Relaxed point defects in CdGe2O5 (P-1)

Each is one defect in a periodic cell, named by the atoms that it adds and removes. Nearby atoms may have rearranged, and its site needn't be the most stable one. Unless it was free, the lattice is the bulk crystal's, which may come from another functional.

Cd in place of one Ge atom (Cd11Ge19O50, charge -1, atomic moments summing to 0.9 μB), relaxed in r2SCAN:
80
Lattice="8.2377 -5.5745 0.1643 -3.0066 -8.6566 -4.9642 3.8743 -1.573 -9.6518" pbc="T T T"
O 8.281 -14.511 -13.829
O 3.23 -10.114 -13.72
O 6.071 -13.584 -12.548
O 8.259 -12.221 -12.349
Cd 3.032 -8.59 -12.131
Ge 7.733 -14.061 -12.032
O 6.041 -10.534 -11.749
O 8.228 -9.171 -11.549
O 1.081 -8.926 -11.479
O 4.28 -12.658 -10.763
O 10.354 -9.965 -10.565
Ge 4.817 -10.992 -10.536
Cd 1.189 -10.878 -10.509
O 3.401 -9.995 -10.512
O 2.832 -7.067 -10.543
Ge 3.5 -5.469 -10.503
Cd 8.172 -11.072 -10.402
Cd 6.78 -5.693 -10.38
O 6.019 -8.244 -10.27
O 7.211 -13.631 -10.178
O 5.714 -11.07 -9.014
O 4.48 -5.501 -9.022
Cd 4.983 -13.602 -8.877
Cd 3.574 -8.264 -8.903
Ge -0.036 -8.151 -8.867
Cd 10.527 -8.403 -8.754
Ge 5.567 -3.054 -8.795
O 1.328 -9.246 -8.672
Ge 6.902 -8.361 -8.735
O 0.523 -6.489 -8.674
O 8.278 -9.452 -8.592
O 6.951 -4.133 -8.568
O 7.464 -6.708 -8.5
O 2.199 -4.724 -7.755
O 3.503 -10.105 -7.677
O -1.238 -8.578 -7.626
O 5.671 -8.753 -7.528
O 4.376 -3.342 -7.497
Ge 1.748 -10.483 -7.274
Ge 8.678 -10.698 -7.172
Ge 5.214 -10.59 -7.223
Ge 3.902 -5.185 -7.228
Ge 7.333 -5.345 -7.146
O 3.425 -7.029 -6.983
O 4.756 -12.428 -6.919
O 6.923 -11.075 -6.768
O 10.282 -7.261 -6.833
O 5.585 -5.697 -6.704
O 2.148 -11.729 -5.854
O 1.665 -9.118 -5.936
O 0.86 -6.361 -5.938
O 8.561 -9.337 -5.83
Ge 3.525 -12.819 -5.713
Ge 2.223 -7.457 -5.743
Cd -1.386 -7.343 -5.707
O 7.716 -6.599 -5.744
Ge 9.094 -7.679 -5.6
Cd 5.441 -7.581 -5.569
O 4.714 -10.111 -5.432
O 3.428 -4.745 -5.405
O 3.215 -7.551 -4.268
O 1.766 -2.204 -4.241
O -1.212 -5.612 -4.099
Cd 1 -4.728 -4.102
Cd 2.251 -10.111 -4.044
Ge 5.609 -10.19 -3.908
Ge 4.338 -4.846 -3.882
O 6.146 -8.524 -3.682
O 5.716 -5.926 -3.738
O 4.872 -3.187 -3.652
O 1.108 -6.682 -3.134
O 7.847 -6.829 -2.778
O 3.15 -5.264 -2.65
Ge 2.692 -7.121 -2.415
Ge 1.292 -1.766 -2.417
Ge 6.098 -7.18 -2.336
O 0.818 -3.61 -2.149
O 2.995 -2.226 -1.891
O 5.968 -5.816 -0.983
O 0.713 -1.451 -0.624

Ge in place of one O atom (Cd10Ge21O49, charge +2), loosely relaxed in r2SCAN:
80
Lattice="8.2377 -5.5745 0.1643 -3.0066 -8.6566 -4.9642 3.8743 -1.573 -9.6518" pbc="T T T"
O 8.316 -14.351 -13.891
O 3.162 -9.932 -13.452
O 6.064 -13.536 -12.48
O 8.263 -12.262 -12.349
Ge 7.766 -14.035 -12.004
Ge 3.073 -8.703 -11.999
Ge 6.443 -8.684 -11.992
O 5.979 -10.512 -11.763
O 1.277 -9.024 -11.784
O 8.139 -9.123 -11.435
O 2.819 -7.222 -10.852
O 4.112 -12.589 -10.779
O 10.345 -10.067 -10.554
O 3.438 -9.847 -10.615
Ge 4.788 -10.988 -10.541
Ge 3.472 -5.609 -10.55
Cd 8.11 -11.103 -10.405
Cd 6.833 -5.687 -10.328
O 7.352 -13.635 -10.204
O 5.974 -8.201 -10.198
O 5.687 -11.081 -9.028
O 4.19 -5.766 -8.953
Cd 3.638 -8.173 -8.865
Ge 0.011 -8.147 -8.848
O 1.363 -9.249 -8.729
Cd 10.508 -8.51 -8.713
Ge 6.912 -8.35 -8.688
Ge 5.594 -2.952 -8.705
O 8.248 -9.505 -8.573
O 0.577 -6.496 -8.602
O 6.909 -4.106 -8.587
O 7.53 -6.715 -8.444
O 3.502 -10.037 -7.693
O -1.314 -8.616 -7.739
O 5.681 -8.781 -7.496
O 2.117 -4.634 -7.475
O 4.332 -3.395 -7.539
Ge 1.785 -10.476 -7.299
Ge 5.179 -10.604 -7.231
Ge 3.859 -5.229 -7.172
Ge 8.6 -10.701 -7.13
Ge 7.316 -5.311 -7.131
O 4.721 -12.463 -7.001
O 10.356 -7.221 -6.866
O 3.335 -7.05 -6.87
O 6.879 -11.137 -6.704
O 5.567 -5.782 -6.743
O 2.146 -11.758 -5.883
O 1.545 -9.135 -5.917
Ge 3.524 -12.833 -5.765
O 8.286 -9.132 -5.835
Cd -1.386 -7.488 -5.769
O 0.772 -6.303 -5.786
Ge 9.142 -7.574 -5.652
Ge 2.095 -7.483 -5.687
O 7.788 -6.454 -5.656
Cd 5.269 -7.658 -5.582
Cd 4.185 -2.227 -5.555
O 4.662 -10.192 -5.435
O 3.526 -4.747 -5.331
O 1.809 -2.274 -4.29
O 3.016 -7.527 -4.167
Ge 5.586 -10.917 -4.056
Cd 2.437 -10.126 -4.062
Cd 1.531 -4.79 -4.142
Cd 7.979 -4.964 -3.936
Ge 7.577 -9.085 -3.769
Ge 4.454 -4.834 -3.814
O 5.854 -8.558 -3.658
O 4.982 -3.175 -3.673
O 5.802 -5.942 -3.641
O 7.852 -7.268 -2.879
O 0.851 -6.541 -2.864
O 3.185 -5.287 -2.641
Ge 1.385 -1.795 -2.38
Ge 5.98 -7.21 -2.257
O 3.065 -2.269 -1.989
O 1.008 -3.612 -1.882
O 6.136 -5.893 -0.933
O 0.888 -1.201 -0.625

Ge in place of one O atom (Cd10Ge21O49, charge +4), loosely relaxed in r2SCAN:
80
Lattice="8.2377 -5.5745 0.1643 -3.0066 -8.6566 -4.9642 3.8743 -1.573 -9.6518" pbc="T T T"
O 8.313 -14.406 -13.797
O 3.054 -10.056 -13.648
O 6.133 -13.421 -12.487
Ge 3.09 -8.801 -12.352
Ge 7.748 -14.084 -12.039
O 8.607 -12.186 -11.972
O 5.958 -10.518 -11.787
O 8.201 -9.173 -11.557
O 1.337 -8.792 -11.579
O 4.106 -12.591 -10.799
O 3.392 -9.786 -10.766
Ge 1.8 -6.914 -10.781
Ge 4.709 -10.961 -10.596
O 10.331 -10.125 -10.576
Cd 6.962 -5.709 -10.423
Ge 3.788 -4.912 -10.411
O 7.205 -13.889 -10.228
Cd 7.654 -10.834 -10.203
O 6.044 -8.259 -10.187
O 4.591 -3.242 -10.173
O 0.739 -6.705 -9.258
O 5.624 -11.066 -9.078
O 4.294 -5.836 -9.031
Ge -0.028 -8.314 -8.94
Cd 3.794 -8.196 -8.911
O 1.413 -9.302 -8.766
Cd 10.384 -8.398 -8.708
Ge 5.571 -3.094 -8.67
Ge 6.938 -8.255 -8.649
O 6.977 -4.112 -8.606
O 8.291 -9.406 -8.516
O 7.622 -6.648 -8.479
O 2.173 -4.783 -7.751
O 3.554 -10.068 -7.704
O -1.18 -8.58 -7.631
O 5.73 -8.754 -7.46
O 4.337 -3.419 -7.469
Ge 1.801 -10.494 -7.314
Ge 5.235 -10.582 -7.221
Ge 3.885 -5.27 -7.163
Ge 7.365 -5.293 -7.145
Ge 8.704 -10.493 -6.995
O 4.824 -12.422 -6.897
O 7.005 -11.112 -6.926
O 3.437 -7.083 -6.935
O 10.391 -7.261 -6.828
O 5.611 -5.765 -6.812
O 1.592 -9.113 -6.003
O 2.204 -11.721 -5.877
O 0.835 -6.328 -5.924
Ge 2.182 -7.475 -5.766
Cd -1.389 -7.31 -5.814
Ge 3.568 -12.82 -5.706
O 8.54 -9.227 -5.709
O 7.756 -6.508 -5.73
Ge 9.147 -7.555 -5.581
Cd 5.493 -7.575 -5.532
Cd 4.18 -2.26 -5.537
O 4.777 -10.179 -5.353
O 3.424 -4.797 -5.387
O 1.89 -2.188 -4.292
O 3.019 -7.593 -4.207
Cd 2.276 -10.073 -4.128
Cd 1.081 -4.769 -4.073
Ge 5.684 -10.215 -3.852
O -1.228 -5.825 -3.914
Ge 4.341 -4.872 -3.868
Cd 7.859 -4.93 -3.907
O 6.241 -8.565 -3.671
O 5.701 -5.987 -3.732
O 4.944 -3.231 -3.663
O 0.88 -6.602 -2.819
O 7.891 -6.834 -2.703
O 3.079 -5.292 -2.692
Ge 1.39 -1.783 -2.559
Ge 2.626 -7.11 -2.402
Ge 6.083 -7.215 -2.336
O 0.88 -3.599 -2.195
O 3.035 -2.24 -1.933
O 6.049 -5.845 -0.963

Ge in place of one O atom (Cd10Ge21O49, charge +6), loosely relaxed in r2SCAN:
80
Lattice="8.2377 -5.5745 0.1643 -3.0066 -8.6566 -4.9642 3.8743 -1.573 -9.6518" pbc="T T T"
O 8.193 -14.447 -13.884
O 4 -12.179 -13.601
O 2.854 -9.916 -13.355
O 6.019 -13.431 -12.555
O 8.333 -12.201 -12.341
O 5.564 -10.248 -12.244
Ge 7.656 -14.018 -12.015
Ge 2.709 -8.512 -11.945
O 8.364 -9.398 -11.508
O 1.068 -8.872 -11.533
O 4.172 -12.547 -10.828
Ge 4.709 -10.889 -10.66
O 3.36 -9.746 -10.731
O 3.185 -7.196 -10.704
Ge 3.589 -5.473 -10.581
O 10.443 -10.006 -10.512
Cd 6.851 -5.65 -10.519
O 6.051 -8.382 -10.423
Cd 8.242 -11.185 -10.306
O 7.283 -13.477 -10.161
O 5.668 -10.959 -9.179
O 4.492 -5.162 -9.05
Cd 5.013 -13.546 -8.961
Cd 10.408 -8.351 -8.753
Cd 3.532 -8.328 -8.838
Ge 6.829 -8.265 -8.82
Ge 0.012 -8.087 -8.814
Ge 5.244 -3.263 -8.773
O 1.346 -9.26 -8.684
O 8.229 -9.337 -8.659
O 7.331 -6.566 -8.599
O 0.703 -6.475 -8.544
O 3.474 -10.126 -7.593
O 5.645 -8.746 -7.586
O -1.193 -8.516 -7.617
O 2.123 -4.605 -7.597
Ge 1.732 -10.611 -7.406
Ge 5.246 -10.595 -7.279
Ge 8.58 -10.506 -7.305
O 4.293 -3.356 -7.302
Ge 3.829 -5.19 -7.188
O 3.267 -6.997 -7.118
Ge 7.334 -5.295 -7.123
O 4.742 -12.414 -6.994
O 6.971 -11.179 -6.828
O 10.236 -7.187 -6.83
O 5.563 -5.684 -6.77
O 2.13 -11.791 -5.963
Ge 3.499 -12.914 -5.825
O 8.445 -9.349 -5.798
O 7.74 -6.528 -5.765
O 1.687 -9.008 -5.675
Cd -1.708 -7.39 -5.712
Ge 9.059 -7.686 -5.603
Cd 5.684 -7.619 -5.569
Ge 2.516 -7.264 -5.557
Cd 3.956 -2.145 -5.501
O 4.974 -10.151 -5.403
O 3.278 -5.211 -5.352
O 0.985 -6.892 -4.691
Cd 2.942 -10.353 -4.365
O 1.787 -2.209 -4.276
Ge 0.66 -8.739 -4.183
O 3.529 -7.746 -4.186
Cd 1.011 -4.66 -4.052
Ge 4.336 -4.979 -3.922
Ge 5.782 -10.196 -3.813
O 4.75 -3.279 -3.777
O 5.718 -6.019 -3.735
O -1.112 -5.765 -3.706
O 6.436 -8.592 -3.643
O 7.904 -6.747 -2.775
O 3.005 -5.417 -2.767
Ge 1.339 -1.667 -2.46
Ge 2.975 -7.213 -2.421
Ge 6.213 -7.243 -2.329
O 0.946 -3.539 -2.134
O 3.025 -2.126 -1.875
O 5.888 -5.882 -1.038
O 0.749 -1.115 -0.639

Ge in place of one O atom (Cd10Ge21O49, charge -2), loosely relaxed in r2SCAN:
80
Lattice="8.2377 -5.5745 0.1643 -3.0066 -8.6566 -4.9642 3.8743 -1.573 -9.6518" pbc="T T T"
O 8.179 -14.629 -13.91
O 3.184 -10.022 -13.529
O 6.07 -13.609 -12.545
O 8.217 -12.303 -12.446
Ge 3.053 -8.739 -12.209
Ge 7.743 -14.147 -12.079
O 6.075 -10.567 -11.75
O 1.146 -9.202 -11.849
O 8.242 -9.241 -11.623
O 3.378 -10.09 -10.82
O 4.341 -12.701 -10.702
Ge 4.827 -11.011 -10.569
O 10.502 -9.664 -10.477
Ge 2.216 -7.299 -10.545
Ge 3.485 -5.413 -10.487
Cd 8.275 -11.059 -10.433
Cd 6.729 -5.671 -10.39
O 6.077 -8.279 -10.256
O 7.276 -13.744 -10.249
O 4.559 -5.129 -9.05
O 5.684 -11.003 -9.02
Ge 0.157 -8.096 -9.009
Cd 5.149 -13.578 -8.888
Cd 3.761 -8.259 -8.846
O 1.274 -9.446 -8.706
Ge 6.936 -8.332 -8.715
Cd 10.518 -8.331 -8.748
Ge 5.538 -3.032 -8.734
O 0.303 -6.382 -8.571
O 8.318 -9.381 -8.515
O 7.404 -6.643 -8.534
O 6.992 -4.009 -8.501
O -1.117 -8.551 -7.768
O 3.517 -10.08 -7.658
O 2.193 -4.734 -7.718
O 5.691 -8.723 -7.516
O 4.348 -3.279 -7.435
Ge 1.759 -10.498 -7.262
Ge 5.218 -10.575 -7.2
Ge 3.911 -5.124 -7.206
Ge 8.658 -10.659 -7.093
Ge 7.34 -5.323 -7.14
O 4.757 -12.411 -6.942
O 10.186 -7.303 -6.853
O 3.471 -6.982 -6.924
O 6.89 -11.017 -6.669
O 5.592 -5.671 -6.719
O 1.629 -9.085 -5.97
O 0.851 -6.346 -5.87
Ge 3.479 -12.821 -5.794
O 2.172 -11.646 -5.808
Cd -1.372 -7.443 -5.795
Ge 2.219 -7.44 -5.758
O 7.679 -6.639 -5.757
O 8.547 -9.365 -5.726
Ge 9.07 -7.692 -5.562
Cd 5.469 -7.608 -5.532
Cd 4.156 -2.255 -5.479
O 4.757 -10.059 -5.401
O 3.45 -4.703 -5.375
O 3.133 -7.578 -4.243
O 1.774 -2.248 -4.235
Cd 2.336 -10.112 -4.058
O -1.259 -5.872 -4.072
Cd 0.95 -4.76 -3.986
Ge 5.67 -10.28 -3.887
Ge 4.351 -4.89 -3.857
O 5.672 -6.049 -3.83
O 6.286 -8.64 -3.6
O 4.984 -3.28 -3.569
O 0.97 -6.695 -2.927
O 7.88 -6.744 -2.779
O 3.107 -5.306 -2.669
Ge 2.66 -7.155 -2.415
Ge 6.123 -7.16 -2.352
Ge 1.354 -1.688 -2.44
O 0.84 -3.499 -2.113
O 3.019 -2.258 -1.89
O 5.771 -5.721 -1.15
O 0.911 -1.116 -0.659

Ge in place of one O atom (Cd10Ge21O49, charge +3, atomic moments summing to 0.8 μB), loosely relaxed in r2SCAN:
80
Lattice="8.2377 -5.5745 0.1643 -3.0066 -8.6566 -4.9642 3.8743 -1.573 -9.6518" pbc="T T T"
O 8.397 -14.24 -13.907
O 3.143 -9.935 -13.47
O 6.093 -13.567 -12.517
O 8.281 -12.249 -12.29
Ge 7.792 -14.043 -12.009
Ge 3.092 -8.731 -11.981
Ge 6.438 -8.672 -11.999
O 5.99 -10.503 -11.77
O 1.295 -9.028 -11.802
O 8.134 -9.077 -11.399
O 4.179 -12.599 -10.772
O 2.833 -7.256 -10.826
O 10.335 -10.083 -10.579
O 3.441 -9.879 -10.617
Ge 3.463 -5.63 -10.569
Ge 4.818 -10.987 -10.532
Cd 8.084 -11.065 -10.39
Cd 6.822 -5.697 -10.331
O 7.327 -13.719 -10.211
O 5.956 -8.21 -10.198
O 5.736 -11.047 -9.025
O 4.203 -5.724 -8.979
Ge -0.009 -8.199 -8.861
Cd 3.632 -8.182 -8.86
O 1.363 -9.266 -8.719
Cd 10.486 -8.549 -8.703
Ge 6.9 -8.344 -8.688
Ge 5.578 -2.961 -8.718
O 0.529 -6.528 -8.644
O 6.924 -4.085 -8.577
O 8.247 -9.488 -8.501
O 7.512 -6.707 -8.461
O 3.512 -10.055 -7.711
O -1.33 -8.633 -7.731
O 5.681 -8.766 -7.483
O 4.311 -3.392 -7.55
O 2.089 -4.656 -7.448
Ge 1.794 -10.498 -7.299
Ge 8.602 -10.798 -7.168
Ge 5.191 -10.585 -7.239
Ge 3.861 -5.222 -7.181
Ge 7.333 -5.309 -7.141
O 4.756 -12.444 -7.001
O 10.354 -7.237 -6.88
O 3.34 -7.041 -6.888
O 5.573 -5.745 -6.752
O 6.889 -11.087 -6.638
O 2.159 -11.776 -5.885
O 1.562 -9.152 -5.931
Ge 3.558 -12.817 -5.76
Cd -1.416 -7.491 -5.771
O 0.763 -6.349 -5.811
Ge 2.113 -7.505 -5.698
O 7.773 -6.461 -5.674
O 8.288 -9.092 -5.581
Cd 5.277 -7.605 -5.598
Ge 9.178 -7.509 -5.602
Cd 4.189 -2.232 -5.558
O 4.642 -10.144 -5.445
O 3.527 -4.758 -5.332
O 1.873 -2.241 -4.27
O 3.02 -7.513 -4.17
Cd 1.523 -4.818 -4.196
Cd 2.324 -10.138 -4.054
Ge 5.539 -10.757 -4.035
Cd 7.958 -4.965 -3.928
Ge 7.532 -9.072 -3.795
Ge 4.446 -4.833 -3.804
O 5.812 -8.526 -3.675
O 4.981 -3.177 -3.678
O 5.81 -5.922 -3.612
O 7.851 -7.335 -2.943
O 0.842 -6.543 -2.882
O 3.163 -5.277 -2.647
Ge 1.401 -1.819 -2.392
Ge 5.968 -7.196 -2.242
O 0.941 -3.656 -2.007
O 3.067 -2.296 -1.956
O 6.229 -5.894 -0.917
O 0.873 -1.262 -0.643

Ge in place of one O atom (Cd10Ge21O49, charge +5, atomic moments summing to 0.8 μB), loosely relaxed in r2SCAN:
80
Lattice="8.2377 -5.5745 0.1643 -3.0066 -8.6566 -4.9642 3.8743 -1.573 -9.6518" pbc="T T T"
O 8.204 -14.445 -13.874
O 3.97 -12.283 -13.577
O 2.85 -9.955 -13.345
O 6.032 -13.423 -12.552
O 8.343 -12.195 -12.332
O 5.573 -10.249 -12.221
Ge 7.663 -14.013 -12.013
Ge 2.721 -8.53 -11.95
O 8.355 -9.382 -11.514
O 1.072 -8.864 -11.521
O 4.175 -12.543 -10.813
O 3.354 -9.762 -10.713
O 3.183 -7.199 -10.711
Ge 4.725 -10.886 -10.643
Ge 3.58 -5.477 -10.588
O 10.435 -10.006 -10.515
Cd 6.851 -5.644 -10.508
O 6.044 -8.373 -10.407
Cd 8.211 -11.171 -10.304
O 7.28 -13.474 -10.158
O 5.691 -10.971 -9.161
O 4.479 -5.165 -9.055
Cd 5.01 -13.543 -8.958
Cd 3.552 -8.329 -8.847
Ge 6.834 -8.261 -8.812
Ge 0.015 -8.086 -8.816
Ge 5.234 -3.276 -8.773
O 1.351 -9.252 -8.689
O 8.228 -9.345 -8.656
Cd 10.405 -8.353 -8.746
O 7.348 -6.568 -8.596
O 0.697 -6.47 -8.548
O 3.495 -10.139 -7.617
O 5.658 -8.747 -7.572
O -1.192 -8.518 -7.62
O 2.119 -4.603 -7.593
Ge 1.739 -10.574 -7.374
Ge 5.255 -10.599 -7.271
Ge 8.581 -10.509 -7.294
O 4.278 -3.353 -7.301
Ge 3.829 -5.185 -7.182
O 3.287 -6.987 -7.144
Ge 7.326 -5.264 -7.143
O 4.752 -12.421 -6.98
O 6.977 -11.179 -6.806
O 10.24 -7.184 -6.827
O 5.56 -5.68 -6.768
O 2.138 -11.781 -5.947
Ge 3.505 -12.905 -5.811
O 8.443 -9.336 -5.797
O 1.723 -9.029 -5.782
O 7.738 -6.514 -5.775
Cd -1.685 -7.401 -5.701
Ge 9.055 -7.672 -5.602
Cd 5.676 -7.603 -5.565
Ge 2.504 -7.287 -5.602
Cd 3.975 -2.144 -5.491
O 4.967 -10.149 -5.399
O 3.28 -5.194 -5.35
O 0.959 -6.905 -4.772
Cd 2.937 -10.321 -4.344
O 1.786 -2.194 -4.278
Ge 0.667 -8.778 -4.216
O 3.502 -7.737 -4.203
Cd 1.013 -4.685 -4.064
Ge 4.33 -4.962 -3.915
Ge 5.786 -10.2 -3.814
O 4.752 -3.265 -3.752
O 5.71 -6.009 -3.727
O -1.112 -5.777 -3.721
O 6.424 -8.588 -3.643
O 7.898 -6.745 -2.78
O 2.999 -5.405 -2.76
Ge 1.334 -1.67 -2.463
Ge 2.956 -7.207 -2.422
Ge 6.205 -7.237 -2.328
O 0.929 -3.54 -2.15
O 3.018 -2.132 -1.877
O 5.897 -5.877 -1.026
O 0.745 -1.126 -0.645

Ge in place of one O atom (Cd10Ge21O49, charge -1, atomic moments summing to 0.7 μB), loosely relaxed in r2SCAN:
80
Lattice="8.2377 -5.5745 0.1643 -3.0066 -8.6566 -4.9642 3.8743 -1.573 -9.6518" pbc="T T T"
O 8.207 -14.594 -13.881
O 3.19 -10.023 -13.526
O 6.074 -13.587 -12.544
O 8.253 -12.272 -12.385
Ge 3.122 -8.766 -12.198
Ge 7.744 -14.105 -12.069
O 6.072 -10.567 -11.762
O 1.202 -9.083 -11.793
O 8.235 -9.227 -11.616
O 3.406 -10.075 -10.791
O 4.311 -12.708 -10.718
Ge 4.843 -11.038 -10.571
Ge 3.448 -5.418 -10.561
O 10.47 -9.675 -10.487
Ge 2.143 -7.336 -10.533
Cd 8.19 -11.02 -10.377
Cd 6.73 -5.671 -10.399
O 7.271 -13.724 -10.236
O 6.051 -8.286 -10.243
O 4.495 -5.248 -9.085
O 5.7 -11.029 -9.02
Ge 0.109 -8.103 -8.964
Cd 5.098 -13.587 -8.884
Cd 3.797 -8.337 -8.897
O 1.302 -9.401 -8.707
Ge 6.931 -8.326 -8.706
Cd 10.507 -8.333 -8.745
Ge 5.55 -3.03 -8.744
O 0.315 -6.389 -8.554
O 8.305 -9.387 -8.511
O 7.431 -6.648 -8.543
O 6.98 -4.034 -8.528
O 3.524 -10.106 -7.664
O -1.142 -8.547 -7.733
O 2.186 -4.723 -7.725
O 5.687 -8.735 -7.509
O 4.358 -3.3 -7.459
Ge 1.756 -10.501 -7.27
Ge 5.223 -10.59 -7.188
Ge 7.337 -5.332 -7.155
Ge 3.9 -5.155 -7.24
Ge 0.426 -5.081 -7.244
O 3.435 -7.013 -7.006
O 4.768 -12.422 -6.926
O 10.268 -7.279 -6.825
O 5.584 -5.701 -6.752
O 6.895 -11.01 -6.634
O 1.627 -9.093 -5.976
O 0.856 -6.344 -5.858
Ge 3.49 -12.815 -5.77
O 2.171 -11.655 -5.818
Cd -1.379 -7.426 -5.769
Ge 2.223 -7.447 -5.784
O 7.694 -6.638 -5.779
O 8.574 -9.346 -5.732
Ge 9.094 -7.673 -5.57
Cd 5.472 -7.601 -5.534
Cd 4.136 -2.25 -5.5
O 4.743 -10.089 -5.385
O 3.447 -4.738 -5.399
O 3.134 -7.574 -4.262
O 1.796 -2.209 -4.242
Cd 2.34 -10.108 -4.074
O -1.231 -5.835 -3.974
Cd 0.998 -4.755 -4.012
Ge 5.672 -10.263 -3.879
Ge 4.345 -4.884 -3.876
O 5.679 -6.028 -3.823
O 6.269 -8.619 -3.611
O 4.951 -3.26 -3.605
O 0.983 -6.683 -2.916
O 7.875 -6.752 -2.776
O 3.107 -5.304 -2.678
Ge 2.671 -7.151 -2.421
Ge 6.116 -7.147 -2.351
Ge 1.347 -1.691 -2.441
O 0.835 -3.5 -2.142
O 3.016 -2.253 -1.899
O 5.793 -5.722 -1.119
O 0.894 -1.142 -0.649

Ge in place of one Cd atom (Cd9Ge21O50, charge +2), loosely relaxed in r2SCAN:
80
Lattice="8.2377 -5.5745 0.1643 -3.0066 -8.6566 -4.9642 3.8743 -1.573 -9.6518" pbc="T T T"
O 8.32 -14.254 -13.924
O 3.144 -9.891 -13.392
O 6.045 -13.409 -12.551
O 8.322 -12.227 -12.219
Ge 7.718 -14.007 -12.12
Ge 2.999 -8.55 -12.086
Ge 6.453 -8.668 -12.025
O 5.904 -10.483 -11.714
O 8.157 -9.151 -11.55
O 1.178 -9.131 -11.645
O 4.197 -12.658 -10.709
O 3.212 -9.994 -10.691
O 2.873 -7.281 -10.672
O 10.298 -10.074 -10.591
Ge 4.715 -10.997 -10.516
Ge 3.42 -5.595 -10.532
Ge 1.246 -10.592 -10.431
Cd 6.758 -5.669 -10.381
Cd 7.984 -11.028 -10.336
O 7.285 -13.634 -10.232
O 6.006 -8.177 -10.2
O 5.669 -10.984 -9.032
O 4.298 -5.481 -8.99
O 1.325 -9.309 -8.896
Cd 10.49 -8.539 -8.862
Cd 3.755 -8.234 -8.87
Ge -0.046 -8.137 -8.879
Ge 6.927 -8.308 -8.689
O 0.553 -6.499 -8.623
O 8.26 -9.453 -8.538
O 7.469 -6.636 -8.498
O 6.843 -4.029 -8.524
Ge 5.524 -2.88 -8.441
O 3.476 -10.128 -7.759
O -1.208 -8.594 -7.606
O 2.187 -4.657 -7.632
O 5.67 -8.741 -7.508
Ge 1.73 -10.457 -7.333
O 10.152 -7.122 -7.264
Ge 0.42 -5.115 -7.266
Ge 5.2 -10.588 -7.215
Ge 3.849 -5.267 -7.143
Ge 7.349 -5.306 -7.138
O 4.737 -12.425 -6.989
O 3.371 -7.094 -7.003
O 4.423 -3.208 -7.032
O 6.9 -11.064 -6.707
O 5.585 -5.727 -6.732
O 1.535 -9.098 -6.064
O 2.088 -11.775 -6.022
Ge 3.51 -12.814 -5.773
O 8.554 -9.293 -5.756
Ge 9.287 -7.686 -5.842
Ge 2.169 -7.451 -5.758
O 7.872 -6.586 -5.752
O 0.793 -6.351 -5.849
Cd -1.44 -7.327 -5.652
Cd 5.611 -7.593 -5.565
O 4.714 -10.086 -5.414
O 3.332 -5.096 -5.362
O 2.461 -2.21 -4.905
O 2.939 -7.706 -4.182
Cd 2.218 -10.017 -4.088
Cd 1.03 -4.717 -4.051
O 4.796 -3.108 -4.025
Ge 5.571 -10.224 -3.866
Cd 8.004 -5.029 -3.929
Ge 4.321 -4.86 -3.94
O -1.282 -5.736 -3.805
O 6.148 -8.558 -3.667
O 5.725 -5.914 -3.714
O 0.872 -6.54 -2.772
O 7.904 -6.9 -2.716
O 3.103 -5.245 -2.703
Ge 6.049 -7.218 -2.34
O 2.956 -2.287 -2.096
Ge 1.25 -1.673 -2.085
O 0.831 -3.55 -2.028
O 6.017 -5.841 -1.001
O 0.772 -1.196 -0.359

Ge in place of one Cd atom (Cd9Ge21O50, charge +1, atomic moments summing to 0.8 μB), loosely relaxed in r2SCAN:
80
Lattice="8.2377 -5.5745 0.1643 -3.0066 -8.6566 -4.9642 3.8743 -1.573 -9.6518" pbc="T T T"
O 8.265 -14.479 -13.848
O 3.141 -9.908 -13.462
O 6.071 -13.516 -12.541
O 8.304 -12.251 -12.27
Ge 3.033 -8.527 -12.163
Ge 7.744 -14.059 -12.048
Ge 6.473 -8.674 -12.046
O 5.943 -10.506 -11.772
O 1.265 -9.043 -11.681
O 8.159 -9.177 -11.557
O 4.207 -12.632 -10.741
O 3.303 -9.951 -10.722
O 2.92 -7.258 -10.737
O 10.302 -10.047 -10.558
Ge 3.436 -5.559 -10.556
Ge 4.775 -10.989 -10.548
Ge 1.45 -10.561 -10.503
Cd 8.058 -11.045 -10.353
Cd 6.74 -5.65 -10.38
O 7.311 -13.607 -10.228
O 5.984 -8.249 -10.211
O 5.673 -11.011 -9.035
O 4.328 -5.576 -9.023
O 1.315 -9.317 -8.884
Cd 3.74 -8.168 -8.868
Ge -0.029 -8.127 -8.876
Cd 10.511 -8.414 -8.745
Ge 6.916 -8.328 -8.698
Ge 5.575 -2.921 -8.66
O 8.263 -9.453 -8.568
O 0.593 -6.496 -8.638
O 6.935 -4.037 -8.564
O 7.458 -6.659 -8.513
O 3.493 -10.08 -7.749
O -1.223 -8.567 -7.651
O 2.187 -4.669 -7.693
O 5.681 -8.745 -7.486
Ge 1.744 -10.478 -7.318
O 4.426 -3.282 -7.331
Ge 5.2 -10.587 -7.212
Ge 7.335 -5.306 -7.157
Ge 3.871 -5.182 -7.185
Ge 8.663 -10.676 -7.128
O 4.718 -12.424 -6.95
O 3.408 -7.04 -6.965
O 6.902 -11.096 -6.752
O 10.295 -7.215 -6.833
O 5.578 -5.694 -6.751
O 1.588 -9.09 -6.044
O 2.134 -11.734 -5.935
O 0.806 -6.341 -5.874
O 8.516 -9.317 -5.802
Ge 2.178 -7.438 -5.76
Ge 3.5 -12.839 -5.733
Cd -1.435 -7.379 -5.718
O 7.736 -6.553 -5.746
Ge 9.104 -7.664 -5.604
Cd 5.488 -7.549 -5.549
O 4.708 -10.155 -5.398
O 3.344 -4.916 -5.385
O 3.014 -7.638 -4.208
O 1.689 -2.198 -4.212
Cd 2.281 -10.08 -4.1
Cd 1.048 -4.701 -4.08
Ge 5.598 -10.213 -3.867
O -1.263 -5.736 -3.878
Cd 7.931 -4.985 -3.913
Ge 4.301 -4.83 -3.918
O 4.863 -3.128 -3.855
O 6.148 -8.548 -3.672
O 5.669 -5.925 -3.716
O 0.903 -6.574 -2.851
O 7.808 -6.808 -2.671
O 3.098 -5.253 -2.679
Ge 1.278 -1.744 -2.398
Ge 6.043 -7.198 -2.308
O 0.815 -3.579 -2.088
O 3.002 -2.25 -1.985
O 5.927 -5.841 -0.95
O 0.828 -1.267 -0.547
